Relaxed structures: amorphous SiO2/HfO2 with an oxide layer of 50% Sc and 50% Yb

Each slab has the added oxide between SiO2 below and HfO2 above. Learned potentials melted, quenched and relaxed it. DFT then relaxed only its middle, for up to 12 steps.

A slab (Hf24O108Sc4Si24Yb4), relaxed in r2SCAN:
164
Lattice="10.5 0 0 0 10.5 0 0 0 29" pbc="T T F"
O 4.412 6.795 5.339
O 7.144 5.593 5.441
O 6.762 8.245 5.479
O 9.366 8.758 5.487
O 7.743 0.365 5.673
O 1.712 7.989 5.67
O 9.973 4.476 5.922
O 1.966 5.513 5.875
Si 6.051 6.814 5.854
Si 2.872 6.86 6.06
Si 7.913 9.271 6.068
O 7.751 3.126 6.218
Si 8.308 4.665 6.244
O 5.55 1.588 6.349
Si 0.274 8.526 6.307
Si 7.18 1.645 6.548
Si 0.908 4.649 6.781
O 0.64 10.018 6.798
O 3.124 0.401 6.9
O 1.903 3.441 7.304
Si 4.538 0.977 7.467
O 5.881 6.712 7.466
O 10.245 7.582 7.507
O 8.402 5.485 7.641
O 3.268 7.054 7.638
O 7.734 9.245 7.717
Si 1.796 0.036 7.77
O 4.245 4.676 7.842
O 7.498 1.3 8.126
O 0.429 5.288 8.214
Si 4.544 6.226 8.224
Si 3.195 3.532 8.316
Si 9.655 6.299 8.292
O 5.365 10.351 8.317
O 4.045 2.17 8.425
O 1.057 1.199 8.664
Si 6.973 10.341 8.675
O 2.264 9.379 8.815
O 2.75 4.24 9.752
O 4.668 6.39 9.789
O 9.316 6.626 9.831
O 9.411 1.385 10.086
O 6.142 8.561 10.1
Si 0.432 0.842 10.155
O 7.204 0.162 10.329
O 1.959 7.079 10.3
Si 1.997 8.753 10.262
O 0.647 9.731 10.612
O 6.919 2.727 10.734
Si 5.822 7.129 10.655
Si 2.35 5.508 10.756
O 6.978 6.031 10.834
Si 8 1.552 10.88
O 1.22 1.767 11.201
Si 8.536 6.314 11.241
O 3.146 9.149 11.316
Sc 5.094 3.007 11.541
O 1.051 5.004 11.518
O 4.55 1.111 11.827
O 3.606 5.412 11.831
Yb 5.553 9.798 11.843
O 9.055 4.938 11.966
O 5.147 7.485 12.138
O 8.601 7.542 12.267
O 8.443 1.435 12.459
Si 1.476 2.213 12.725
Si 10.493 4.742 12.701
O 2.901 2.938 12.847
Si 4.209 6.378 12.991
O 0.252 3.208 13.233
Yb 2.606 9.169 13.341
O 5.527 2.841 13.407
O 1.66 0.796 13.605
O 7.163 10.123 13.719
Sc 4.014 1.522 13.782
O 0.113 5.896 13.834
O 3.042 7.132 13.809
Si 8.359 0.774 13.937
O 5.295 5.637 13.882
O 4.47 9.928 13.895
Yb 8.558 8.324 14.175
O 9.632 10.322 14.345
O 1.324 8.782 15.002
O 7.995 1.762 15.159
Yb 6.389 3.223 15.238
O 6.628 8.018 15.2
Hf 0.903 6.772 15.412
Sc 5.993 9.904 15.512
Hf 0.924 0.165 15.647
O 5.184 1.433 15.657
O 7.458 5.046 15.684
Hf 5.792 6.239 15.724
O 2.68 1.341 15.862
O 9.556 7.531 15.927
O 1.752 5.053 15.979
O 4.721 4.527 16.274
Si 4.006 1.129 16.787
O 10.124 0.651 17.033
O 4.264 6.969 16.984
O 4.378 10.014 16.971
O 7.552 10.01 17.047
Hf 3.145 5.212 17.349
O 6.889 3.048 17.395
O 1.786 7.081 17.398
O 1.758 9.932 17.38
O 6.87 6.624 17.485
Hf 8.099 4.806 17.624
Hf 8.31 1.469 17.805
O 9.426 3.322 17.764
Hf 8.247 8.207 17.751
Hf 3.193 8.569 17.892
O 4.235 2.065 18.072
O 9.408 6.166 18.245
O 9.894 8.631 18.74
Hf 5.665 3.122 19.041
O 4.504 4.947 18.964
Hf 0.571 6.834 19.034
Hf 0.515 10.358 18.962
Sc 0.45 2.956 19.11
O 1.598 4.957 19.105
Hf 5.637 6.727 19.13
O 9.617 1.291 19.34
O 4.407 8.193 19.323
O 1.731 1.451 19.425
O 7.012 1.614 19.409
O 7.071 4.803 19.407
O 7.215 8.118 19.443
O 1.806 8.495 19.5
O 0.627 3.159 21.098
O 5.873 3.16 21.122
O 0.625 6.658 21.098
O 5.872 6.66 21.121
O 0.625 10.158 21.098
O 5.872 10.159 21.122
O 3.155 3.152 21.307
O 8.4 3.161 21.305
O 3.154 6.654 21.304
O 8.399 6.659 21.306
O 3.155 10.155 21.307
O 8.397 10.16 21.308
Hf 2.04 1.404 21.586
Hf 7.285 1.41 21.603
Hf 2.04 4.903 21.583
Hf 7.285 4.909 21.604
Hf 2.039 8.405 21.583
Hf 7.285 8.408 21.603
Hf 4.62 3.153 22.705
Hf 9.877 3.159 22.686
Hf 4.619 6.653 22.703
Hf 9.877 6.657 22.685
Hf 4.62 10.153 22.705
Hf 9.876 10.158 22.685
O 0.668 1.408 23.053
O 3.472 1.403 23.126
O 5.915 1.407 23.077
O 8.729 1.411 23.12
O 0.67 4.905 23.054
O 3.472 4.904 23.121
O 5.915 4.907 23.079
O 8.73 4.91 23.122
O 0.669 8.409 23.052
O 3.472 8.403 23.121
O 5.915 8.405 23.078
O 8.73 8.408 23.12

A slab (Hf24O108Sc4Si24Yb4), relaxed in r2SCAN:
164
Lattice="10.5 0 0 0 10.5 0 0 0 29" pbc="T T F"
O 4.008 6.889 5.296
O 0.987 2.714 5.434
O 1.86 5.415 5.422
O 1.375 8.033 5.48
O 0.278 0.039 5.626
O 5.607 4.732 5.666
O 6.736 7.254 5.681
O 9.162 8.438 5.834
Si 2.464 6.873 5.893
O 5.872 1.86 6.017
Si 5.41 6.345 5.99
Si 0.933 4.253 6.056
Si 0.179 8.973 6.133
O 9.908 4.815 6.161
Si 1.073 1.298 6.286
O 6.916 9.828 6.279
O 2.594 0.757 6.507
Si 6.163 3.413 6.483
O 7.766 3.491 6.502
Si 7.649 8.38 6.472
Si 6.219 0.589 7.014
Si 8.824 4.387 7.302
O 2.664 7.051 7.513
O 1.383 4.031 7.585
O 5.21 6.527 7.589
O 4.829 0.07 7.71
O 0.377 8.959 7.731
O 0.527 1.597 7.815
Si 3.307 0.58 7.962
O 5.564 3.476 7.984
O 8.032 5.595 7.981
O 7.292 1.156 8.126
O 7.77 8.082 8.082
Si 3.836 6.4 8.44
O 9.531 3.603 8.542
O 3.392 2.081 8.584
Si 0.557 3.048 8.564
O 3.46 4.846 8.562
Si 4.21 3.451 8.848
O 2.446 10.055 8.924
Si 7.978 6.805 9.052
Si 1.111 9.181 9.166
Si 7.17 0.789 9.739
O 9.275 6.856 9.944
O 4.12 7.113 9.854
O 1.235 3.035 10.006
O 1.421 7.876 10.02
O 6.709 6.636 10.059
O 8.093 9.995 10.15
O 0.188 10.168 10.111
O 5.64 0.284 10.157
O 4.554 3.451 10.467
O 7.584 1.95 10.816
Si 5.395 7.05 10.857
Si 9.428 9.935 11.063
Yb 0.213 6.91 11.361
Si 1.285 3.748 11.455
O 2.621 4.731 11.597
O 10.482 4.659 11.645
O 5.603 8.477 11.606
Si 5.401 10.089 11.615
Si 4.231 4.425 11.755
O 5.054 5.805 11.887
O 9.626 8.686 12.093
O 9.27 0.633 12.212
O 3.898 10.357 12.235
Si 7.83 1.501 12.434
O 6.472 0.454 12.527
Sc 3.276 1.783 12.508
O 1.484 2.567 12.533
O 4.495 3.37 12.998
O 8.011 2.924 13.26
Yb 9.554 4.532 13.608
O 0.551 6.281 13.554
O 1.358 8.834 13.915
O 3.722 7.679 14.113
Yb 9.691 9.724 14.095
O 7.977 0.745 14.266
Hf 3.35 9.624 14.337
O 3.421 1.361 14.429
O 8.198 5.858 14.448
Si 0.936 7.415 14.605
O 5.317 9.757 14.592
Si 6.771 10.293 14.961
O 0.268 0.559 15.235
Hf 4.465 2.921 15.223
O 3.537 4.586 15.169
O 7.786 9.01 15.16
O 9.956 3.328 15.308
Sc 7.908 2.516 15.44
O 10.068 7.825 15.463
Hf 3.914 6.436 15.55
O 6.234 3.642 15.873
O 1.843 6.909 15.907
Hf 7.986 7.094 15.85
O 6.466 0.953 16.104
O 5.903 6.952 16.097
O 2.757 9.72 16.217
Hf 0.314 1.917 16.468
O 9.004 1.92 17.245
O 4.151 2.549 17.247
O 9.181 6.151 17.277
Hf 0.469 7.266 17.52
O 4.115 6 17.581
O 10.315 9.134 17.827
O 4.713 9.285 17.829
Sc 5.448 4.133 17.95
Yb 5.625 0.789 18.049
O 1.674 1.315 17.95
O 7.499 8.157 18.038
Hf 5.628 7.516 18.105
Hf 2.739 9.815 18.125
O 1.179 5.594 18.488
O 6.653 5.655 18.635
O 2.143 7.961 18.565
O 6.566 2.715 18.701
O 7.361 0.245 18.999
Sc 2.948 2.354 19.121
Hf 8.539 5.728 19.148
Hf 8.831 9.325 19.111
Hf 8.385 2.054 19.186
Hf 2.923 6.048 19.23
O 3.901 0.661 19.413
O 3.959 4.148 19.523
O 9.268 3.939 19.581
O 9.715 0.589 19.726
O 4.479 7.343 19.741
O 9.573 7.411 19.666
O 3.028 2.258 21.305
O 8.278 2.262 21.294
O 3.028 5.758 21.305
O 8.282 5.764 21.291
O 3.024 9.265 21.306
O 8.278 9.272 21.291
O 0.31 2.263 21.497
O 5.556 2.26 21.499
O 0.31 5.76 21.493
O 5.556 5.763 21.491
O 0.307 9.264 21.498
O 5.554 9.263 21.492
Hf 4.439 0.511 21.788
Hf 9.693 0.514 21.779
Hf 4.442 4.011 21.785
Hf 9.695 4.011 21.776
Hf 4.441 7.512 21.786
Hf 9.697 7.512 21.774
Hf 1.779 2.259 22.891
Hf 7.033 2.261 22.881
Hf 1.778 5.757 22.889
Hf 7.032 5.763 22.876
Hf 1.778 9.261 22.892
Hf 7.031 9.263 22.877
O 8.326 4.013 23.247
O 8.329 7.515 23.244
O 0.632 0.513 23.312
O 3.075 0.51 23.267
O 5.886 0.51 23.31
O 8.327 0.514 23.254
O 0.631 4.012 23.312
O 3.076 4.007 23.261
O 5.887 4.015 23.307
O 0.634 7.509 23.307
O 3.076 7.51 23.261
O 5.888 7.514 23.305

A slab (Hf24O108Sc4Si24Yb4), relaxed in r2SCAN:
164
Lattice="10.5 0 0 0 10.5 0 0 0 29" pbc="T T F"
O 7.545 0.778 5.319
O 10.329 0.141 5.435
O 1.851 8.677 5.546
O 4.796 1.503 5.662
O 2.276 0.732 5.812
O 6.737 3.185 5.831
O 2.401 5.958 5.764
Si 8.825 0.057 6.047
O 4.416 7.71 6.048
O 8.548 8.969 6.042
Si 6.364 1.635 6.076
Si 1.202 10.078 6.14
O 6.147 5.694 6.242
Si 2.773 7.508 6.2
O 2.776 3.269 6.322
Si 3.366 1.736 6.429
Si 2.027 4.667 6.732
O 0.393 4.509 6.779
Si 6.69 4.343 6.943
O 9.346 6.672 6.983
Si 5.548 6.995 7.004
Si 8.456 7.984 7.308
O 8.212 4.478 7.486
O 6.854 7.806 7.516
O 8.913 0.657 7.579
Si 9.656 5.201 7.594
O 6.475 1.238 7.658
O 0.888 9.844 7.73
O 2.497 7.604 7.799
O 3.584 1.217 7.945
O 5.593 3.934 8.085
O 2.55 5.073 8.22
O 4.798 6.534 8.364
Si 7.773 1.135 8.641
O 9.142 8.653 8.612
Si 3.217 6.475 8.71
Si 0.05 9.358 9.033
O 10.115 5.268 9.142
O 7.503 2.579 9.424
Si 3.852 1.127 9.52
Si 5.999 3.293 9.53
O 7.536 0.103 9.847
O 10.044 0.12 9.977
O 4.692 2.446 9.995
O 4.802 10.397 9.982
O 1.154 8.797 10.1
O 2.431 0.775 10.276
O 3.211 6.621 10.285
O 6.217 4.485 10.602
Si 10.012 4.835 10.711
Si 8.723 10.322 10.917
Si 1.851 9.934 11.054
O 9.824 3.275 11.226
O 8.646 5.564 11.252
O 0.921 5.225 11.411
Si 4.759 9.931 11.539
O 8.623 8.901 11.57
O 5.752 8.676 11.704
O 3.215 9.193 11.676
Si 7.232 4.939 11.795
Yb 4.473 6.958 11.839
O 8.761 1.018 12.082
O 1.059 10.415 12.391
Si 8.962 2.618 12.451
O 6.406 6.12 12.517
O 7.652 3.577 12.631
O 4.694 0.497 12.72
Si 1.33 5.335 12.973
O 2.69 6.308 13.105
Yb 7.389 8.16 13.109
O 0.106 6.213 13.569
O 9.681 2.347 13.911
O 1.644 4.08 13.887
O 4.348 8.053 13.921
Yb 2.98 10.495 13.923
Hf 10.282 0.358 13.951
O 8.795 9.517 14.097
O 1.79 8.626 14.21
Si 2.898 7.439 14.285
O 8.262 6.819 14.615
O 1.459 1.248 14.661
Si 9.731 6.246 14.915
O 6.648 8.816 15.321
Yb 0.861 3.159 15.567
O 9.971 4.932 15.817
O 2.988 7.023 15.838
O 10.274 7.466 15.881
Hf 8.555 8.7 15.947
O 3.289 9.975 16.008
O 10.253 10.127 15.982
Sc 4.87 8.517 16.067
Sc 1.412 8.656 16.266
O 1.474 1.804 17.469
O 1.369 4.456 17.541
O 8.282 7.133 17.552
O 5.083 7.15 17.589
O 4.957 1.739 17.718
O 8.369 1.744 17.736
O 8.233 9.72 17.696
O 4.995 4.625 17.782
O 1.373 7.053 17.789
O 5.102 9.74 17.768
O 8.348 4.622 17.909
Hf 10.157 5.771 17.934
Hf 3.211 0.559 17.978
Sc 10.181 0.576 18.023
Sc 3.199 5.899 17.969
O 1.484 9.731 17.969
Hf 6.671 0.69 18.204
Hf 6.663 5.822 18.186
Hf 1.449 3.199 19.181
Hf 4.869 3.234 19.239
Hf 8.463 3.15 19.272
Hf 4.94 8.434 19.325
Hf 8.405 8.431 19.306
O 3.14 2.062 19.397
O 10.236 2.101 19.417
O 3.229 7.347 19.435
O 10.064 7.257 19.421
Hf 1.372 8.324 19.382
O 6.657 2.115 19.583
O 10.257 4.617 19.642
O 6.679 7.291 19.591
O 3.132 4.585 19.661
O 10.088 9.788 19.702
O 3.314 9.89 19.697
O 6.623 4.599 19.777
O 6.706 9.868 19.766
O 1.426 3.446 21.39
O 4.927 3.445 21.387
O 8.43 3.447 21.385
O 1.419 8.697 21.382
O 4.928 8.695 21.382
O 8.438 8.697 21.382
O 1.426 0.724 21.576
O 4.928 0.721 21.578
O 8.429 0.724 21.573
O 1.425 5.971 21.578
O 4.926 5.97 21.579
O 8.427 5.973 21.574
Hf 3.174 4.856 21.872
Hf 6.677 4.857 21.869
Hf 10.175 4.854 21.87
Hf 3.175 10.11 21.865
Hf 6.68 10.108 21.864
Hf 10.177 10.105 21.867
Hf 1.426 2.19 22.971
Hf 4.928 2.192 22.969
Hf 8.429 2.191 22.967
Hf 1.424 7.444 22.966
Hf 4.927 7.443 22.965
Hf 8.429 7.443 22.965
O 3.177 3.486 23.345
O 6.679 3.485 23.34
O 10.173 3.483 23.343
O 3.173 8.736 23.333
O 6.679 8.735 23.334
O 10.178 8.734 23.345
O 3.177 1.044 23.393
O 6.678 1.043 23.392
O 10.177 1.04 23.395
O 3.175 6.296 23.394
O 6.677 6.295 23.392
O 10.174 6.291 23.394

A slab (Hf24O108Sc4Si24Yb4), relaxed in r2SCAN:
164
Lattice="10.5 0 0 0 10.5 0 0 0 29" pbc="T T F"
O 3.939 5.173 5.35
O 6.318 6.711 5.327
O 8.316 8.392 5.505
O 9.181 1.003 5.647
O 1.421 1.264 5.581
O 1.202 4.577 5.645
O 3.978 0.631 5.782
O 8.992 4.563 5.843
O 5.67 9.144 5.814
O 0.269 9.429 5.782
O 10.44 6.802 5.853
O 6.534 1.057 6.006
Si 5.37 5.598 6.019
Si 6.825 8.054 6.088
Si 0.126 0.5 6.164
O 6.305 4.277 6.175
Si 2.709 4.539 6.237
Si 9.786 8.22 6.212
Si 10.389 5.257 6.326
Si 2.78 1.459 6.45
Si 5.329 0.082 6.456
O 3.137 3.019 6.535
Si 7.97 1.132 6.728
Si 7.769 4.099 6.833
O 8.038 2.604 7.364
O 4.993 6.322 7.419
O 2.613 5.385 7.622
O 7.034 8.044 7.717
O 0.086 0.824 7.777
O 9.595 8.329 7.827
O 8.042 10.459 7.84
O 2.591 0.856 7.951
O 10.423 5.112 7.96
O 5.168 0.045 8.079
O 7.86 4.992 8.183
Si 8.206 8.943 8.406
Si 3.793 6.082 8.462
O 3.76 7.831 8.683
Si 1.27 0.757 8.878
Si 9.235 4.966 9.052
Si 4.399 9.318 9.098
O 1.262 2.118 9.806
O 9.544 3.541 9.828
O 0.833 10.044 9.834
O 4.125 5.521 9.927
O 8.168 8.726 10.002
O 5.654 9.153 10.087
O 3.254 9.865 10.103
O 9.251 5.985 10.275
O 1.522 7.655 10.543
Si 0.214 2.884 10.773
O 6.396 6.779 10.824
Si 6.816 8.399 10.821
Si 1.885 9.221 10.79
Si 4.81 6.296 11.208
Sc 0.57 6.218 11.376
O 10.004 1.725 11.729
O 0.959 4.056 11.7
O 3.993 7.414 11.936
Yb 7.828 5.372 12.008
O 5.216 5.059 12.202
O 7.349 0.896 12.404
O 6.964 8.797 12.365
O 1.814 9.613 12.37
O 8.209 3.424 12.488
O 9.415 6.622 12.637
Si 8.621 1.898 12.659
O 3.212 1.92 13.068
O 4.91 10.291 13.059
Si 6.569 10.165 13.167
O 1.309 6.9 13.278
Yb 2.317 3.695 13.704
Si 10.315 7.376 13.766
Yb 3.239 8.214 13.809
Sc 0.708 0.383 13.868
Si 3.918 0.797 13.942
Si 5.344 5.177 13.855
O 6.953 5.4 13.992
O 9.978 8.937 14.004
O 9.263 1.399 14.077
O 4.631 3.833 14.406
O 4.502 6.402 14.483
O 7.067 10.021 14.693
O 2.706 10.382 14.682
O 1.234 2.329 14.772
O 4.951 1.238 15.142
O 9.862 6.683 15.181
O 4.825 8.704 15.373
O 1.623 4.824 15.656
O 1.993 8.026 15.771
O 0.177 0.125 15.869
O 7.537 2.904 15.864
Yb 8.06 5.252 15.928
Sc 8.775 8.702 15.875
Hf 8.852 1.39 16.08
Hf 5.448 3.06 16.169
O 7.354 7.295 16.173
Hf 5.291 6.986 16.401
Hf 5.752 10.171 16.456
O 6.023 4.989 16.567
Hf 0.939 6.452 16.559
Sc 1.464 3.03 16.678
Hf 1.861 9.812 16.687
O 7.891 10.36 16.915
O 3.54 3.03 16.962
O 9.728 5.325 17.316
O 10.274 8.369 17.274
O 3.764 10.272 17.29
O 10.014 2.314 17.357
O 3.696 6.157 17.364
O 5.629 1.568 17.605
O 5.544 8.519 17.829
O 1.831 1.323 18.155
Hf 3.865 1.755 18.599
O 1.299 6.404 18.611
O 1.983 8.995 18.606
O 1.328 3.887 18.8
Hf 3.071 5.287 19.006
Hf 3.987 8.84 19.039
Hf 0.168 1.89 19.244
Hf 10.213 5.178 19.23
Hf 0.089 8.619 19.237
O 9.918 0.009 19.526
O 3.911 3.515 19.628
O 9.465 7.03 19.748
O 4.059 0.124 19.806
O 9.406 3.418 19.762
O 3.813 6.982 19.803
O 0.167 1.753 21.381
O 5.417 1.754 21.384
O 0.167 5.262 21.379
O 5.417 5.259 21.383
O 0.169 8.76 21.381
O 5.418 8.76 21.383
O 2.89 1.763 21.577
O 8.139 1.764 21.577
O 2.89 5.262 21.578
O 8.139 5.263 21.576
O 2.89 8.762 21.576
O 8.141 8.761 21.576
Hf 4.006 0.012 21.866
Hf 9.256 0.013 21.864
Hf 4.004 3.513 21.87
Hf 9.253 3.514 21.866
Hf 4.005 7.014 21.867
Hf 9.255 7.012 21.864
Hf 1.419 1.76 22.966
Hf 6.67 1.76 22.968
Hf 1.419 5.261 22.965
Hf 6.67 5.262 22.968
Hf 1.419 8.761 22.965
Hf 6.671 8.761 22.967
O 0.126 0.012 23.337
O 5.377 0.013 23.339
O 0.127 3.514 23.335
O 5.377 3.511 23.341
O 0.126 7.014 23.337
O 5.377 7.016 23.339
O 2.567 0.012 23.39
O 7.818 0.011 23.39
O 2.567 3.511 23.393
O 7.818 3.513 23.393
O 2.567 7.011 23.391
O 7.819 7.01 23.392

A slab (Hf24O108Sc4Si24Yb4), relaxed in r2SCAN:
164
Lattice="10.5 0 0 0 10.5 0 0 0 29" pbc="T T F"
O 1.486 5.811 5.164
O 2.027 2.975 5.42
O 1.448 0.438 5.458
O 0.643 8.482 5.52
O 9.312 0.175 5.838
O 3.98 1.221 5.835
O 10.128 4.132 5.917
Si 1.259 4.335 5.877
O 6.756 0.891 6.001
Si 1.515 7.2 6.073
O 5.111 9.277 6.081
Si 0.287 9.986 6.08
Si 2.407 1.551 6.154
O 3.102 7.544 6.287
Si 5.26 0.381 6.406
Si 8.188 0.898 6.813
Si 4.492 8.036 6.965
O 8.543 2.497 7.139
O 7.865 5.227 7.093
Si 9.067 4.085 7.172
O 5.612 6.841 7.16
O 1.867 4.511 7.38
O 0.76 6.857 7.479
O 0.387 9.993 7.703
O 2.063 1.444 7.784
O 5.217 0.581 8.006
Si 6.961 6.324 7.959
O 8.077 10.421 8.158
Si 0.943 5.465 8.3
O 10.018 4.666 8.423
O 7.754 7.709 8.392
O 4.125 8.691 8.421
Si 0.948 0.635 8.704
Si 7.726 9.162 9.116
Si 4.861 9.972 9.115
O 10.378 1.748 9.224
O 6.707 5.456 9.374
O 8.241 3.245 9.71
O 6.255 9.381 9.716
O 1.59 5.606 9.768
O 1.4 10.405 10.038
O 4.066 0.169 10.299
O 8.77 9.202 10.348
Si 9.426 2.348 10.389
Si 7.51 4.515 10.438
O 0.78 7.889 10.65
Si 1.517 6.524 11.077
O 8.654 5.4 11.214
Si 1.076 9.372 11.197
O 8.777 1.162 11.278
O 10.248 3.341 11.41
O 6.727 3.723 11.63
O 2.955 6.896 11.686
Si 8.823 10.091 11.713
O 4.228 3.691 12
Sc 3.935 0.2 12.248
Si 9.797 4.72 12.155
O 2.301 9.408 12.216
O 10.379 9.806 12.237
O 0.63 5.747 12.261
Si 5.645 3.01 12.589
O 4.855 8.949 12.723
O 5.668 1.425 12.839
Si 3.94 7.616 12.829
O 7.808 9.678 12.835
O 4.926 6.302 12.984
Si 4.303 4.822 13.196
O 9.309 4.489 13.652
O 5.471 3.9 14.021
O 3.082 0.64 14.056
Sc 6.46 10.296 14.101
O 3.039 4.856 14.154
O 2.996 7.789 14.179
Yb 1.467 9.579 14.233
Yb 1.368 6.07 14.705
O 0.536 0.851 14.953
Si 9.096 4.553 15.316
O 0.241 7.934 15.272
O 7.78 0.422 15.439
O 7.856 5.519 15.663
O 5.533 9.504 15.712
Sc 2.404 1.272 15.802
O 0.01 5.099 15.844
O 8.88 3.023 15.852
Sc 4.12 8.127 16.041
Hf 9.503 1.157 16.142
Yb 4.195 4.631 16.138
O 5.293 6.485 16.242
O 2.377 9.692 16.29
O 2.541 3.147 16.393
O 2.661 6.346 16.36
Si 10.097 8.141 16.738
O 9.57 9.648 17.015
Hf 7.005 6.191 17.363
Yb 6.897 10.111 17.376
O 8.95 7.303 17.533
O 5.857 4.319 17.619
O 0.672 1.295 17.684
O 5.83 1.464 17.756
O 8.478 1.29 17.992
O 0.789 7.946 17.997
O 6.455 8.108 17.972
O 3.138 1.163 18.073
O 3.542 8.225 18.105
O 8.288 4.636 18.191
O 3.393 4.682 18.168
Hf 7.186 2.891 18.331
Hf 2.285 6.426 18.279
Hf 2.131 9.896 18.328
Hf 2.023 3.026 18.379
O 0.903 5.052 18.627
Hf 9.896 1.127 19.462
Hf 4.693 1.161 19.469
O 5.963 6.253 19.469
Hf 5.057 8.144 19.503
Hf 9.628 8.318 19.486
O 5.817 10.005 19.463
Hf 4.823 4.644 19.579
Hf 9.707 4.581 19.551
O 0.551 9.897 19.601
O 0.477 2.835 19.675
O 5.887 2.914 19.861
O 8.548 9.867 19.946
O 8.532 2.843 19.999
O 3.321 2.904 19.971
O 3.389 6.438 20.006
O 3.332 9.947 19.99
O 9 6.465 20.055
O 4.551 1.155 21.632
O 9.798 1.165 21.62
O 4.555 4.658 21.63
O 9.799 4.662 21.624
O 4.555 8.15 21.635
O 9.802 8.159 21.625
O 2.024 1.151 21.816
O 7.27 1.165 21.824
O 2.024 4.65 21.818
O 7.272 4.667 21.829
O 2.028 8.149 21.823
O 7.273 8.162 21.827
Hf 3.14 2.902 22.109
Hf 8.386 2.915 22.109
Hf 3.142 6.398 22.113
Hf 8.388 6.414 22.113
Hf 3.141 9.901 22.114
Hf 8.385 9.914 22.107
Hf 0.551 1.153 23.204
Hf 5.802 1.16 23.218
Hf 0.552 4.651 23.207
Hf 5.801 4.66 23.219
Hf 0.553 8.151 23.208
Hf 5.803 8.158 23.222
O 1.7 2.899 23.631
O 4.508 2.91 23.587
O 6.951 2.912 23.64
O 9.758 2.91 23.58
O 1.697 6.398 23.632
O 4.505 6.402 23.595
O 6.95 6.414 23.645
O 9.756 6.409 23.586
O 1.696 9.9 23.631
O 4.505 9.908 23.593
O 6.947 9.912 23.637
O 9.755 9.914 23.578

A slab (Hf24O108Sc4Si24Yb4), relaxed in r2SCAN:
164
Lattice="10.5 0 0 0 10.5 0 0 0 29" pbc="T T F"
O 1.109 0.936 5.338
O 3.78 10.468 5.259
O 9.047 0.356 5.548
O 6.567 9.819 5.518
O 8.426 7.992 5.676
Si 2.573 0.771 6.018
Si 8.095 9.594 6.05
Si 10.237 1.318 6.173
O 10.096 2.97 6.183
O 6.473 6.124 6.175
Si 5.128 10.182 6.183
O 3.135 2.263 6.357
O 8.878 5.301 6.422
Si 7.968 6.648 6.532
O 5.051 3.951 6.702
O 5.435 1.147 6.865
Si 9.962 4.317 7.145
O 4.681 8.892 7.068
Si 4.541 2.48 7.153
Si 5.628 5.337 7.325
O 0.673 5.413 7.424
O 2.347 10.496 7.454
O 10.433 0.871 7.727
O 8.275 9.634 7.663
O 2.32 7.533 7.843
O 4.578 6.407 7.933
O 7.896 7.128 8.101
Si 3.906 7.888 8.082
Si 0.96 6.769 8.318
O 10.276 7.886 8.306
O 6.603 4.826 8.524
Si 1.273 0.52 8.558
O 9.624 3.639 8.592
Si 8.754 8.41 8.614
O 4.354 2.448 8.759
O 1.956 1.723 9.385
O 4.283 8.366 9.57
O 0.604 10.145 9.822
Si 3.195 2.622 9.872
O 1.154 6.282 9.865
O 2.68 4.136 9.983
Si 9.19 3.611 10.099
Si 6.657 5.076 10.147
O 8.767 8.876 10.148
O 8.225 2.328 10.202
O 6.127 6.548 10.512
O 8.263 4.946 10.569
Si 2.268 5.489 10.756
Si 4.772 7.435 10.83
Si 9.944 9.739 10.919
O 5.871 3.937 11.03
O 3.61 6.314 10.999
O 10.389 3.604 11.116
O 3.905 2.194 11.281
O 9.099 0.418 11.696
Si 8.05 1.651 11.654
O 6.44 1.37 11.752
Si 5.367 2.606 11.84
O 4.951 8.336 12.102
O 0.09 8.791 12.054
O 1.599 5.294 12.217
Yb 9.995 5.067 12.511
O 8.27 2.793 12.843
O 2.081 7.681 13.434
O 5.295 2.921 13.458
Si 0.532 8.185 13.505
O 10.127 6.878 13.875
O 1.669 1.257 14.012
Yb 4.074 8.288 13.953
Sc 2.282 5.678 14.148
O 0.327 4.416 14.301
O 4.272 6.123 14.265
O 0.546 9.385 14.61
O 5.841 9.37 14.644
Hf 7.684 2.803 14.749
O 2.983 3.811 14.832
Si 4.444 3.1 14.895
Si 1.677 10.495 14.98
O 9.455 1.857 15.117
Sc 0.977 2.72 15.136
O 8.449 9.386 15.169
O 3.11 9.816 15.248
O 6.968 6.999 15.332
Si 7.06 8.623 15.376
O 4.283 1.728 15.653
O 5.652 3.966 15.677
O 8.351 4.32 15.757
O 7.076 1.247 15.894
Sc 10.243 5.506 15.923
Hf 5.31 6.016 15.969
O 1.584 6.551 16.063
Yb 5.107 0.001 16.309
O 4.226 7.611 16.341
Hf 8.849 0.454 16.367
O 1.109 0.642 16.457
O 0.744 3.934 16.82
O 6.695 8.917 17.004
Hf 2.625 7.43 17.581
O 3.826 5.501 17.682
O 8.832 2.113 17.811
Yb 7.7 4.083 17.843
O 9.119 5.932 17.805
O 6.439 5.995 17.918
O 9.081 9.334 17.854
O 3.752 9.506 17.852
Hf 2.25 0.342 18.14
O 3.124 2.213 18.134
Sc 2.199 4.158 18.182
Hf 7.77 7.649 18.198
O 1.348 8.916 18.441
O 5.681 0.616 18.699
O 1.449 6.136 18.748
O 5.929 3.717 19.03
O 0.742 0.763 19.33
Hf 4.668 2.208 19.423
Hf 4.922 5.613 19.361
Hf 9.855 2.238 19.483
O 0.717 3.774 19.524
Hf 10.24 5.592 19.491
Hf 4.954 9.342 19.473
Hf 10.165 9.451 19.476
O 6.474 8.031 19.586
O 3.828 7.46 19.655
O 8.726 4.058 19.853
O 9.184 7.541 19.854
O 3.505 0.422 20.015
O 8.862 0.483 20.037
O 3.601 4.11 19.962
O 4.774 2.267 21.574
O 10.021 2.267 21.568
O 4.774 5.768 21.575
O 10.024 5.763 21.567
O 4.777 9.264 21.573
O 10.023 9.264 21.568
O 2.249 2.269 21.77
O 7.494 2.268 21.762
O 2.247 5.77 21.769
O 7.497 5.771 21.761
O 2.246 9.271 21.77
O 7.498 9.268 21.762
Hf 8.611 4.019 22.048
Hf 8.613 7.519 22.049
Hf 3.362 0.52 22.061
Hf 8.612 0.52 22.05
Hf 3.363 4.021 22.059
Hf 3.361 7.521 22.061
Hf 0.775 2.268 23.154
Hf 6.028 2.266 23.156
Hf 0.775 5.766 23.155
Hf 6.03 5.769 23.156
Hf 0.773 9.268 23.156
Hf 6.03 9.265 23.156
O 4.736 0.518 23.531
O 9.982 0.518 23.523
O 4.735 4.021 23.531
O 9.982 4.019 23.523
O 4.735 7.523 23.53
O 9.981 7.519 23.523
O 1.922 0.519 23.585
O 7.178 0.517 23.578
O 1.923 4.019 23.582
O 7.176 4.019 23.575
O 1.921 7.519 23.584
O 7.178 7.517 23.579
